Relaxed crystal structures

AgIn3Sb2Te2 (P-4m2), relaxed in HSEsol:
{"group": "P-4m2", "cell": {"a": 4.548, "c": 12.924}, "sites": [["Ag", "1a", 0, 0, 0], ["In", "1d", 0, 0, 0.5], ["In", "2f", 0.5, 0.5, 0.2489], ["Sb", "2g", 0, 0.5, 0.3741], ["Te", "2g", 0, 0.5, 0.879]]}
